Relaxed surfaces of Pd7B3 (P63mc)

Miller indices refer to the conventional cell with roughly a = 7.7 Å, c = 4.9 Å. A slab's termination, or an adsorbate's site, needn't be the most stable one. Unless it was free, the lattice is the bulk crystal's, which may come from another functional.

A (10-10) slab (12 B and 28 Pd atoms), relaxed in r2SCAN:
40
Lattice="4.879 0 0 0 7.6388 0 0 0 26.3005" pbc="T T F"
Pd 2.203 0 7.133
Pd 4.062 2.4 7.484
Pd 4.062 5.239 7.484
B 1.096 1.669 7.855
B 1.096 5.97 7.855
Pd 1.625 3.819 8.162
Pd 4.824 0 8.68
B 3.597 3.819 9.004
Pd 2.314 1.379 9.535
Pd 2.314 6.26 9.535
Pd 4.778 2.419 10.197
Pd 4.778 5.22 10.197
B 1.094 0 10.638
Pd 2.484 3.819 10.931
Pd 4.075 0 11.509
B 3.566 2.175 11.928
B 3.566 5.464 11.928
Pd 1.648 1.409 12.326
Pd 1.648 6.23 12.326
Pd 4.79 3.819 12.566
Pd 2.351 3.819 13.734
Pd 4.087 1.409 13.975
Pd 4.087 6.23 13.975
B 1.126 2.175 14.373
B 1.126 5.464 14.373
Pd 1.635 0 14.791
Pd 0.045 3.819 15.369
B 3.533 0 15.662
Pd 2.338 2.419 16.104
Pd 2.338 5.22 16.104
Pd 4.753 1.379 16.766
Pd 4.753 6.26 16.766
B 1.157 3.819 17.297
Pd 2.385 0 17.621
Pd 4.064 3.819 18.139
B 3.535 1.669 18.446
B 3.535 5.97 18.446
Pd 1.622 2.4 18.817
Pd 1.622 5.239 18.817
Pd 4.642 0 19.168

A (0001) slab (18 B and 42 Pd atoms), relaxed in r2SCAN with the first 20 atoms held:
60
Lattice="7.6388 0 0 -3.8194 6.6154 0 0 0 27.8023" pbc="T T F"
B 0 2.496 12.019
B -1.658 5.367 12.019
B 1.658 5.367 12.019
Pd 1.415 0.817 12.536
Pd 6.223 0.817 12.536
Pd 3.819 4.981 12.536
Pd -1.386 3.61 13.217
Pd 1.386 3.61 13.217
Pd 0 6.01 13.217
Pd 3.819 2.205 13.344
B 2.162 1.248 14.459
B 5.477 1.248 14.459
B 3.819 4.119 14.459
Pd 0 1.634 14.976
Pd -2.404 5.798 14.976
Pd 2.404 5.798 14.976
Pd 3.819 0.605 15.656
Pd 2.434 3.005 15.656
Pd 5.205 3.005 15.656
Pd 0 4.41 15.783
B 0 2.326 7.551
B -1.805 5.452 7.551
B 1.805 5.452 7.551
Pd 1.481 0.855 7.663
Pd 6.158 0.855 7.663
Pd 3.819 4.906 7.663
Pd -1.397 3.604 8.281
Pd 1.397 3.604 8.281
Pd 0 6.023 8.281
Pd 3.819 2.205 8.536
B 2.174 1.255 9.595
B 5.465 1.255 9.595
B 3.819 4.105 9.595
Pd 0 1.643 10.093
Pd -2.397 5.794 10.093
Pd 2.397 5.794 10.093
Pd 3.819 0.592 10.785
Pd 2.423 3.011 10.785
Pd 5.216 3.011 10.785
Pd 0 4.41 10.894
B 0 2.485 16.894
B -1.667 5.373 16.894
B 1.667 5.373 16.894
Pd 1.437 0.83 17.415
Pd 6.202 0.83 17.415
Pd 3.819 4.956 17.415
Pd -1.393 3.606 18.09
Pd 1.393 3.606 18.09
Pd 0 6.019 18.09
Pd 3.819 2.205 18.237
B 2.162 1.248 19.408
B 5.476 1.248 19.408
B 3.819 4.118 19.408
Pd 0 1.672 19.731
Pd -2.372 5.779 19.731
Pd 2.372 5.779 19.731
Pd 0 4.41 20.411
Pd 3.819 0.559 20.546
Pd 2.394 3.028 20.546
Pd 5.245 3.028 20.546

A (11-20) slab (18 B and 42 Pd atoms), relaxed in r2SCAN with the first 20 atoms held:
60
Lattice="4.879 0 0 0 13.2309 0 0 0 24.3526" pbc="T T F"
Pd 4.071 0.817 10.989
Pd 4.751 3.61 10.959
Pd 2.312 9.621 10.959
Pd 1.631 12.414 10.989
B 3.554 5.367 11.232
B 1.114 7.863 11.232
B 1.114 1.248 11.735
B 3.554 11.983 11.735
Pd 2.312 3.005 12.008
Pd 1.631 5.798 11.978
Pd 4.071 7.433 11.978
Pd 4.751 10.226 12.008
Pd 2.312 0.605 13.393
Pd 4.878 2.205 13.393
B 1.114 4.119 13.393
Pd 4.071 4.981 13.393
Pd 1.631 8.25 13.393
B 3.554 9.111 13.393
Pd 2.439 11.026 13.393
Pd 4.751 12.626 13.393
Pd 2.245 2.777 7.197
Pd 4.684 10.454 7.197
Pd 1.658 5.835 7.315
Pd 4.098 7.396 7.315
B 1.038 1.288 7.626
B 3.478 11.943 7.626
B 3.621 5.412 7.929
B 1.182 7.819 7.929
Pd 4.016 0.775 8.076
Pd 4.716 3.605 8.079
Pd 2.276 9.625 8.079
Pd 1.577 12.456 8.076
B 3.587 2.506 9.539
Pd 2.475 4.379 9.536
Pd 0.036 8.852 9.536
B 1.148 10.725 9.539
Pd 1.647 1.632 9.633
Pd 4.793 5.981 9.616
Pd 2.354 7.25 9.616
Pd 4.086 11.599 9.633
Pd 2.349 3.02 14.749
Pd 4.789 10.211 14.749
Pd 1.674 5.769 14.762
Pd 4.114 7.462 14.762
B 1.08 1.248 15.038
B 3.519 11.983 15.038
B 3.521 5.461 15.725
B 1.082 7.77 15.725
Pd 4.014 0.854 15.783
Pd 1.575 12.377 15.783
Pd 4.775 3.626 15.931
Pd 2.336 9.605 15.931
B 3.278 2.567 16.802
B 0.839 10.664 16.802
Pd 1.544 1.585 17.07
Pd 0.078 6.057 17.081
Pd 2.518 7.174 17.081
Pd 3.984 11.646 17.07
Pd 2.413 4.412 17.19
Pd 4.853 8.819 17.19

A (10-11) slab (18 B and 42 Pd atoms), relaxed in r2SCAN with the first 25 atoms held:
60
Lattice="7.6388 0 0 3.8194 8.22 0 0 0 25.9428" pbc="T T F"
Pd 3.819 0.411 10.77
Pd 6.253 4.278 10.95
Pd 9.024 4.278 10.95
Pd 5.235 7.083 11.067
Pd 10.043 7.083 11.067
B 3.819 5.425 11.647
Pd 3.819 3.222 11.886
Pd 1.415 1.626 12.06
Pd 6.223 1.626 12.06
Pd 7.639 6.445 12.54
B 5.981 7.877 12.869
B 9.297 7.877 12.869
Pd 2.434 5.239 13.272
Pd 5.205 5.239 13.272
B 2.162 3.114 13.351
B 5.477 3.114 13.351
Pd 3.819 0.885 13.452
Pd 7.639 3.732 13.538
Pd 3.819 7.873 13.515
B 7.639 5.566 14.574
Pd 3.819 3.307 14.697
Pd 6.253 7.174 14.876
Pd 9.024 7.174 14.876
Pd 1.415 1.759 14.993
Pd 6.223 1.759 14.993
Pd 2.413 4.122 7.289
Pd 5.226 4.122 7.289
Pd 3.819 0.517 7.964
B 3.819 2.787 8.028
Pd 5.217 6.889 8.177
Pd 10.061 6.889 8.177
Pd 7.639 3.694 8.605
B 5.959 5.093 8.972
B 9.318 5.093 8.972
B 2.198 0.157 9.353
B 5.441 0.157 9.353
Pd 2.286 2.257 9.35
Pd 5.353 2.257 9.35
Pd 7.639 6.291 9.398
Pd 7.639 0.748 9.599
Pd 3.819 4.897 9.629
B 7.639 2.648 10.495
B 7.639 0.133 15.591
Pd 3.819 6.112 15.758
Pd 6.243 4.523 16.097
Pd 9.035 4.523 16.097
Pd 3.819 1.123 16.349
B 2.125 2.578 16.848
B 5.514 2.578 16.848
B 5.446 6.063 17.201
B 9.831 6.063 17.201
Pd 5.228 8.125 17.228
Pd 10.05 8.125 17.228
Pd 7.639 2.368 17.336
Pd 3.819 3.753 17.362
Pd 7.639 6.664 17.493
B 3.819 0.371 18.254
Pd 3.819 6.129 18.549
Pd 2.422 1.818 18.784
Pd 5.217 1.818 18.784

A (11-21) slab (24 B and 56 Pd atoms), relaxed in r2SCAN with the first 30 atoms held:
80
Lattice="9.064 0 0 -0.5926 9.0446 0 0 0 26.706" pbc="T T F"
Pd 6.944 3.018 11.369
B 0.6 2.466 11.523
B 6.529 0.944 11.722
Pd 6.723 5.983 11.651
B 4.623 6.762 11.92
Pd 0.077 4.478 12.047
Pd 0.165 7.463 12.04
Pd 2.071 1.016 12.43
Pd 4.609 4.035 12.46
Pd 2.626 6.029 12.538
Pd 3.871 8.529 12.873
B 3.734 2.162 13.027
B 1.829 7.979 13.225
Pd 6.844 8.502 13.155
B 7.758 6.457 13.424
Pd 8.749 2.055 13.544
Pd 5.776 1.771 13.551
Pd 2.191 3.535 13.934
Pd 7.158 4.416 14.042
Pd 5.038 6.265 13.964
Pd 0.506 5.822 14.376
B 3.226 5.27 14.531
B 0.091 3.748 14.729
Pd 0.286 8.787 14.659
B 7.842 0.521 14.927
Pd 3.384 1.222 15.048
Pd 2.703 7.282 15.055
Pd 4.697 3.82 15.437
Pd 7.235 6.839 15.467
Pd 5.252 8.833 15.546
Pd 1.613 2.689 7.338
Pd 2.938 5.462 7.654
B 2.782 1.118 7.805
Pd 1.531 8.038 7.942
Pd 8.864 0.482 8.092
Pd 5.428 6.996 8.056
Pd 4.513 0.244 8.309
B 6.419 8.763 8.55
Pd 4.026 3.063 8.678
B 3.438 7.205 8.664
B 2.069 4.045 8.913
Pd 6.617 1.699 8.996
Pd 6.535 4.592 9.061
Pd -0.02 3.26 9.506
Pd 7.832 7.203 9.451
Pd 1.928 1.162 9.677
Pd 1.078 5.778 9.713
B 0.527 8.222 9.822
B 8.202 5.129 10.18
Pd 4.197 5.647 10.175
B 5.174 3.632 10.353
Pd 2.612 7.935 10.496
Pd 5.505 8.312 10.561
Pd 8.574 0.734 10.945
Pd 4.55 1.621 11.038
Pd 2.377 3.527 10.961
Pd 7.115 2.22 15.887
B 6.304 5.017 16.041
Pd 0.975 2.272 16.11
B 5.039 1.795 16.324
B 2.002 0.193 16.371
Pd 8.39 4.607 16.55
Pd 2.381 4.849 16.556
Pd 0.689 7.197 16.904
Pd 4.786 6.361 17.079
Pd 7.563 8.966 17.218
B 5.66 8.16 17.532
Pd 3.178 8.565 17.472
Pd 3.465 2.566 17.654
B 2.629 6.556 17.67
Pd 6.002 4.009 17.921
Pd 5.851 1.119 18.126
B 1.384 2.92 18.062
Pd 1.505 0.752 18.351
Pd 8.373 2.486 18.478
Pd 7.411 6.493 18.476
B -0.196 7.965 18.629
B 7.864 4.45 18.707
Pd 0.842 4.756 18.841
Pd 1.592 7.272 19.425

A (10-12) slab (30 B and 70 Pd atoms), relaxed in r2SCAN with the first 36 atoms held:
100
Lattice="7.6388 0 0 0 14.1018 0 0 0 26.0308" pbc="T T F"
Pd 0 13.133 10.912
Pd 3.819 0.232 11.194
B 3.819 10.622 11.286
B 2.162 2.4 11.718
B 5.477 2.4 11.718
Pd 0 5.826 11.867
Pd 2.434 12.082 12.024
Pd 5.205 12.082 12.024
Pd 0 2.942 12.069
Pd 2.434 4.463 12.234
Pd 5.205 4.463 12.234
Pd 2.404 9.226 12.352
Pd 5.235 9.226 12.352
B 1.658 7.109 12.581
B 5.981 7.109 12.581
Pd 0 10.808 12.629
Pd 1.415 0.642 12.918
Pd 6.223 0.642 12.918
B 0 12.989 13.013
Pd 3.819 2.212 13.064
Pd 3.819 6.926 13.2
Pd 0 8.127 13.483
B 0 4.415 13.575
B 1.658 10.295 14.007
B 5.981 10.295 14.007
Pd 3.819 13.721 14.155
Pd 1.386 5.875 14.313
Pd 6.253 5.875 14.313
Pd 3.819 10.837 14.358
Pd 1.386 12.358 14.522
Pd 6.253 12.358 14.522
Pd 1.415 3.019 14.641
Pd 6.223 3.019 14.641
B 2.162 0.903 14.87
B 5.477 0.903 14.87
Pd 3.819 4.601 14.918
Pd 0 4.337 7.395
Pd 0 1.423 7.494
Pd 2.417 2.852 7.641
Pd 5.222 2.852 7.641
B 2.013 0.907 7.653
B 5.626 0.907 7.653
Pd 2.403 7.494 7.842
Pd 5.236 7.494 7.842
B 1.696 5.551 8.141
B 5.943 5.551 8.141
Pd 0 9.283 8.089
Pd 1.413 13.091 8.366
Pd 6.226 13.091 8.366
Pd 3.819 0.501 8.459
Pd 3.819 5.191 8.608
B 0 11.41 8.599
Pd 0 6.578 8.851
B 0 2.851 8.982
B 1.644 8.62 9.386
B 5.995 8.62 9.386
Pd 3.819 12.082 9.613
Pd 1.39 4.23 9.757
Pd 6.249 4.23 9.757
Pd 3.819 9.125 9.79
Pd 1.475 10.686 9.856
Pd 6.164 10.686 9.856
Pd 1.424 1.348 10.054
Pd 6.215 1.348 10.054
Pd 3.819 2.925 10.332
B 2.154 13.318 10.312
B 5.485 13.318 10.312
Pd 2.401 6.859 10.647
Pd 5.238 6.859 10.647
B 3.819 5.116 10.742
Pd 0 8.475 10.774
Pd 2.368 8.503 15.175
Pd 5.271 8.503 15.175
Pd 0 0.648 15.363
B 3.819 6.779 15.379
Pd 0 10.122 15.356
Pd 3.819 1.901 15.772
B 3.819 12.321 15.959
Pd 0 7.525 16.313
B 2.191 3.979 16.384
B 5.448 3.979 16.384
Pd 2.377 13.753 16.635
Pd 5.262 13.753 16.635
Pd 0 4.56 16.792
Pd 2.398 6.028 16.845
Pd 5.241 6.028 16.845
Pd 2.368 10.897 16.804
Pd 5.271 10.897 16.804
B 1.662 8.894 17.182
B 5.976 8.894 17.182
Pd 0 12.531 17.189
Pd 1.385 2.127 17.293
Pd 6.253 2.127 17.293
B 0 0.421 17.406
Pd 3.819 8.444 17.496
Pd 3.819 3.764 17.699
B 0 6.282 17.909
Pd 0 9.896 18.05
Pd 1.402 7.579 18.779
Pd 6.237 7.579 18.779

A (21-31) slab (30 B and 70 Pd atoms), relaxed in r2SCAN with the first 30 atoms held:
100
Lattice="9.064 0 0 2.0337 12.2244 0 0 0 25.0306" pbc="T T F"
B 5.048 2.593 10.648
B 2.717 7.63 10.922
Pd 9.861 10.807 10.877
B 1.913 1.168 11.215
Pd 7.324 7.873 11.59
Pd 8.257 1.114 11.786
Pd 3.504 3.729 11.839
B 1.404 4.55 11.908
Pd 6.01 5.26 11.852
B 8.987 9.131 11.887
Pd 3.725 0.786 12.295
Pd 3.346 11.566 12.316
Pd 9.716 6.498 12.397
Pd 4.938 9.155 12.415
Pd 7.444 10.685 12.428
Pd 1.965 8.881 12.491
B 6.445 0.289 12.58
Pd 5.922 2.368 12.593
Pd 8.471 3.993 12.687
Pd 3.625 6.541 12.677
B 7.674 6.051 12.874
Pd 1.39 2.041 13.102
B 5.344 11.088 13.147
B 4.539 4.625 13.44
Pd 9.95 11.331 13.816
Pd 1.82 4.572 14.011
B 0.516 0.364 14.113
Pd 6.131 7.187 14.064
B 4.031 8.008 14.133
Pd 8.637 8.718 14.077
Pd 2.143 0.917 7.311
Pd 9.305 9.078 7.513
Pd 2.815 10.57 7.524
B 3.69 2.179 7.617
Pd 4.882 6.248 7.565
B 7.306 9.635 7.7
Pd 7.195 4.584 7.806
Pd 6.634 11.641 7.779
Pd 5.626 2.014 7.942
Pd 9.761 5.99 7.909
Pd 8.772 2.208 8.03
Pd 2.305 3.737 8.002
B 2.906 5.732 8.02
Pd 2.733 7.782 8.091
Pd 5.269 9.253 8.172
B 4.593 11.342 8.296
Pd 9.458 11.851 8.276
Pd 7.298 7.408 8.492
B 9.123 4.161 8.632
B 10.475 10.033 8.974
B 6.274 5.706 9.305
Pd 4.698 4.294 9.397
B 7.872 1.141 9.634
Pd 0.841 0.254 9.656
Pd 3.371 1.77 9.701
Pd 7.617 9.857 9.709
Pd 7.081 3.042 10.133
Pd 9.819 8.109 10.083
Pd 3.197 9.51 10.123
Pd 8.306 5.476 10.2
Pd 2.341 5.714 10.194
Pd 4.863 7.214 10.193
Pd 5.32 11.195 10.279
Pd 5.846 0.559 10.428
Pd 0.978 3.133 10.444
B 5.745 9.084 10.364
Pd 5.556 0.397 14.554
Pd 8.035 1.909 14.589
Pd 3.949 2.795 14.569
Pd 6.338 4.187 14.55
Pd 3.305 9.951 14.612
Pd 2.581 0.2 14.744
B 9.118 3.683 14.788
Pd 8.572 5.828 14.815
Pd 1.993 7.473 14.844
Pd 6.166 9.992 14.835
B 10.305 9.546 15.024
Pd 4.075 5.572 15.317
B 5.929 2.263 15.511
B 7.141 8.021 15.685
Pd 1.642 2.617 16.186
Pd 0.267 0.155 16.275
B 3.194 3.962 16.26
Pd 8.558 10.636 16.251
Pd 4.211 8.025 16.41
Pd 8.226 3.74 16.732
Pd 6.571 6.211 16.711
B 6.527 11.06 16.655
Pd 1.652 5.479 16.841
B 2.157 0.67 16.874
Pd 4.183 0.881 16.936
B 2.233 7.499 16.909
Pd 9.013 7.693 16.88
Pd 5.144 3.539 16.981
Pd 1.931 9.655 17.022
Pd 6.944 1.187 17.12
B 8.55 5.707 17.069
Pd 4.519 10.863 17.107
Pd 6.62 9.05 17.379
B 9.886 11.543 17.383

A (21-30) slab (30 B and 70 Pd atoms), relaxed in r2SCAN:
100
Lattice="4.879 0 0 0 20.2105 0 0 0 26.4981" pbc="T T F"
Pd 4.011 11.492 7.476
B 0.809 0.864 7.601
Pd 0.077 2.823 7.557
Pd 4.602 16.984 7.68
Pd 3.764 0.308 7.868
Pd 0.038 8.627 7.889
B 0.847 10.556 7.93
B 3.293 18.447 7.854
Pd 1.39 19.124 8.209
Pd 0.095 5.825 8.284
Pd 2.529 7.036 8.266
Pd 4.05 14.151 8.341
Pd 2.494 4.228 8.562
Pd 1.602 12.515 8.56
Pd 2.204 16.444 8.712
Pd 2.389 9.689 8.919
B 1.1 14.645 8.863
B 3.593 2.481 9.049
Pd 1.721 1.568 9.296
B 3.559 12.281 9.385
B 1.185 7.962 9.539
B 3.532 5.648 9.751
Pd 4.014 18.592 9.901
Pd 4.841 10.521 9.979
B 1.095 17.771 10.001
Pd 4.769 3.876 10.136
Pd 0.001 15.916 10.328
Pd 4.182 7.75 10.461
Pd 2.311 14.339 10.587
Pd 4.091 1.079 10.717
Pd 1.715 6.111 10.755
Pd 4.769 13.141 10.937
Pd 2.516 11.532 11.144
Pd 1.602 19.648 11.097
Pd 2.344 3.411 11.297
B 1.118 1.642 11.428
B 3.632 9.627 11.547
Pd 2.307 16.931 11.529
Pd 1.715 8.814 11.642
B 3.529 19.356 11.899
B 1.131 15.251 12.163
Pd 4.09 5.636 12.315
B 1.124 4.795 12.408
Pd 4.746 17.682 12.503
Pd 4.835 10.992 12.679
B 3.612 12.75 12.683
Pd 0.003 2.908 12.789
Pd 4.082 14.961 12.968
Pd 2.316 1.322 13.148
Pd 1.686 13.362 13.24
Pd 4.125 8.293 13.258
Pd 4.756 0.121 13.351
Pd 1.643 6.693 13.53
Pd 2.443 18.746 13.709
B 1.173 8.905 13.815
Pd 2.396 10.662 13.819
Pd 2.307 3.972 13.995
B 3.564 16.859 14.09
Pd 1.651 16.018 14.183
B 3.57 6.403 14.335
B 1.089 2.298 14.599
Pd 4.155 12.84 14.856
Pd 4.747 4.723 14.969
B 1.192 12.027 14.951
B 3.557 20.012 15.07
Pd 4.783 18.243 15.202
Pd 4.042 2.006 15.401
Pd 0.076 10.122 15.354
Pd 2.329 8.513 15.561
Pd 4.155 15.543 15.743
Pd 1.651 0.365 15.782
Pd 4.75 7.316 15.911
Pd 1.742 13.904 16.037
Pd 2.441 5.738 16.17
Pd 2.33 17.778 16.362
B 3.535 3.883 16.497
Pd 2.401 11.133 16.519
Pd 1.575 3.062 16.597
B 1.092 16.006 16.748
B 3.624 13.692 16.959
B 1.12 9.373 17.113
Pd 4.16 20.086 17.202
B 1.154 19.173 17.449
B 3.54 7.01 17.635
Pd 4.828 11.965 17.579
Pd 4.644 5.21 17.786
Pd 4.042 9.139 17.939
Pd 0.054 17.426 17.936
Pd 1.611 7.503 18.157
Pd 0.089 14.618 18.232
Pd 2.534 15.829 18.214
Pd 3.829 2.53 18.289
Pd 1.325 1.135 18.63
B 0.854 3.207 18.644
B 3.287 11.099 18.569
Pd 2.477 13.027 18.609
Pd 2.163 4.67 18.819
B 3.248 0.58 18.897
Pd 2.516 18.831 18.941
Pd 1.571 10.162 19.022

A (11-22) slab (30 B and 70 Pd atoms), relaxed in r2SCAN with the first 40 atoms held:
100
Lattice="9.064 0 0 0 13.2309 0 0 0 24.3872" pbc="T T F"
Pd 3.296 3.005 10.515
Pd 7.828 3.61 10.515
Pd 6.603 7.433 10.49
Pd 2.071 12.414 10.49
B 5.132 9.111 10.816
B 0.6 10.735 10.816
Pd 2.412 9.621 11.079
Pd 6.944 10.226 11.079
Pd 0.878 1.634 11.252
Pd 5.41 4.981 11.252
B 8.266 7.863 11.708
B 3.734 11.983 11.708
Pd 1.244 7.221 11.825
Pd 5.776 12.626 11.825
Pd 5.845 2.205 11.932
Pd 1.313 4.41 11.932
B 7.842 1.248 11.979
B 3.31 5.367 11.979
Pd 4.217 7.433 12.014
Pd 8.749 12.414 12.014
Pd 3.384 0.817 12.546
Pd 7.916 5.798 12.546
Pd 0.077 9.621 12.571
Pd 4.609 10.226 12.571
B 1.913 2.496 12.872
B 6.445 4.119 12.872
Pd 8.257 3.005 13.135
Pd 3.725 3.61 13.135
Pd 6.723 8.25 13.308
Pd 2.191 11.597 13.308
B 5.048 1.248 13.764
B 0.516 5.367 13.764
Pd 7.09 0.605 13.881
Pd 2.558 6.01 13.881
B 4.623 7.863 14.035
Pd 2.626 8.821 13.988
Pd 7.158 11.026 13.988
B 0.091 11.983 14.035
Pd 0.998 0.817 14.07
Pd 5.531 5.798 14.07
Pd 7.25 1.68 7.256
Pd 2.718 4.935 7.256
Pd 3.424 2.193 7.797
Pd 7.956 4.423 7.797
Pd 7.699 7.178 7.794
Pd 3.167 12.669 7.794
Pd 1.5 7.373 7.979
Pd 6.032 12.473 7.979
B 5.383 1.259 8.066
B 0.851 5.357 8.066
B 5.865 7.85 8.137
B 1.333 11.997 8.137
Pd 0.745 0.76 8.409
Pd 5.277 5.856 8.409
Pd 6.544 9.686 8.429
Pd 2.012 10.16 8.429
B 8.355 2.461 8.786
B 3.823 4.154 8.786
Pd 5.656 3.183 8.939
Pd 1.124 3.433 8.939
Pd 4.085 8.295 9.177
Pd 8.617 11.551 9.177
B 2.41 1.358 9.502
B 6.942 5.258 9.502
Pd 4.436 0.652 9.842
Pd 8.968 5.964 9.842
B 1.99 7.879 9.917
Pd -0.001 8.831 9.868
Pd 4.531 11.015 9.868
B 6.522 11.968 9.917
Pd 7.44 0.806 9.976
Pd 2.908 5.809 9.976
Pd 5.927 3 14.652
Pd 1.395 3.616 14.652
Pd 0.17 7.486 14.696
Pd 4.702 12.36 14.696
B 7.739 9.13 15.01
B 3.207 10.716 15.01
Pd 5.022 9.597 15.204
Pd 0.49 10.249 15.204
Pd 3.507 1.57 15.354
Pd 8.039 5.045 15.354
B 1.957 7.737 15.734
B 6.489 12.109 15.734
Pd 4.027 7.122 15.982
Pd 6.755 7.444 16.01
Pd 2.223 12.403 16.01
Pd 8.559 12.724 15.982
B 1.189 1.098 16.138
Pd 8.437 2.234 16.067
Pd 3.905 4.381 16.067
B 5.721 5.518 16.138
Pd 6.041 0.894 16.496
Pd 1.509 5.722 16.496
B 4.794 2.617 16.597
B 0.262 3.999 16.597
Pd 2.631 9.496 16.659
Pd 7.163 10.351 16.659
Pd 1.844 2.77 17.204
Pd 6.376 3.845 17.204

A (30-31) slab (36 B and 84 Pd atoms), relaxed in r2SCAN with the first 48 atoms held:
120
Lattice="7.6388 0 0 3.8194 16.0626 0 0 0 26.5112" pbc="T T F"
Pd 7.639 6.262 11.007
B 7.639 2.043 11.201
Pd 3.819 7.984 11.159
Pd 3.819 15.999 11.194
B 5.981 15.369 11.333
B 9.297 15.369 11.333
Pd 5.235 10.544 11.419
Pd 10.043 10.544 11.419
Pd 3.819 3.131 12.012
Pd 2.434 5.567 12.235
Pd 5.205 5.567 12.235
Pd 3.819 0.133 12.413
Pd 7.639 13.474 12.511
B 5.981 12.118 12.603
B 9.297 12.118 12.603
Pd 6.253 8.04 12.688
Pd 9.024 8.04 12.688
B 3.819 9.381 12.736
Pd 1.415 1.823 12.944
Pd 6.223 1.823 12.944
Pd 7.639 10.708 13.016
Pd 7.639 4.383 13.204
B 7.639 6.489 13.21
Pd 3.819 12.43 13.168
B 2.162 3.752 13.343
B 5.477 3.752 13.343
Pd 5.235 14.99 13.428
Pd 10.043 14.99 13.428
Pd 3.819 7.577 14.021
Pd 2.434 10.013 14.244
Pd 5.205 10.013 14.244
Pd 3.819 4.579 14.422
Pd 3.819 1.857 14.52
B 2.162 0.501 14.613
B 5.477 0.501 14.613
Pd 6.253 12.486 14.698
Pd 9.024 12.486 14.698
B 3.819 13.827 14.745
Pd 6.223 6.269 14.953
Pd 9.054 6.269 14.953
Pd 7.639 15.154 15.026
Pd 7.639 0.814 15.178
Pd 7.639 8.829 15.213
B 7.639 10.935 15.22
Pd 1.415 3.373 15.438
Pd 6.223 3.373 15.438
B 2.162 8.198 15.352
B 5.477 8.198 15.352
Pd 7.639 15.117 7.355
Pd 2.42 1.626 7.574
Pd 5.219 1.626 7.574
Pd 7.639 10.324 8.073
Pd 6.15 12.763 8.307
Pd 9.127 12.763 8.307
Pd 7.639 4.537 8.447
Pd 7.639 7.356 8.51
B 3.819 0.537 8.733
B 1.66 3.226 8.651
B 5.979 3.226 8.651
Pd 5.147 15.209 8.683
Pd 10.131 15.209 8.683
Pd 7.639 1.811 8.966
Pd 2.373 8.993 8.992
Pd 5.266 8.993 8.992
B 3.819 13.636 8.986
Pd 3.819 3.574 9.152
B 5.972 10.945 9.245
B 9.305 10.945 9.245
Pd 3.819 11.558 9.211
Pd 2.38 6.064 9.443
Pd 5.259 6.064 9.443
Pd 7.639 14.741 10.019
Pd 2.411 1.114 10.283
Pd 5.227 1.114 10.283
Pd 7.639 11.783 10.394
B 6.014 7.704 10.495
B 9.263 7.704 10.495
Pd 7.639 9.078 10.549
Pd 1.38 3.602 10.685
Pd 6.259 3.602 10.685
B 3.819 5.044 10.683
Pd 5.232 13.444 10.947
Pd 10.046 13.444 10.947
Pd 3.819 12.061 16.057
Pd 5.214 14.475 16.242
Pd 10.064 14.475 16.242
Pd 3.819 9.106 16.437
Pd 3.819 6.34 16.515
B 2.172 4.983 16.601
B 5.466 4.983 16.601
Pd 2.437 0.924 16.701
Pd 5.202 0.924 16.701
B 7.639 2.207 16.778
Pd 3.819 3.565 16.98
Pd 6.215 10.77 17.066
Pd 9.063 10.77 17.066
Pd 7.639 5.143 17.173
Pd 7.639 13.211 17.189
B 7.639 15.333 17.187
B 5.47 12.716 17.418
B 9.808 12.716 17.418
Pd 6.251 7.856 17.462
Pd 9.027 7.856 17.462
Pd 7.639 0.422 18.157
Pd 1.371 2.897 18.339
Pd 6.267 2.897 18.339
B 2.431 9.38 18.316
B 5.208 9.38 18.316
B 7.639 6.644 18.443
Pd 3.819 13.562 18.456
Pd 3.819 10.861 18.624
Pd 2.344 5.429 18.679
Pd 5.295 5.429 18.679
Pd 6.259 15.144 18.81
Pd 9.019 15.144 18.81
B 1.865 1.008 18.931
B 5.774 1.008 18.931
B 3.819 3.926 19.009
Pd 3.819 8.01 18.974
Pd 3.819 1.829 19.217
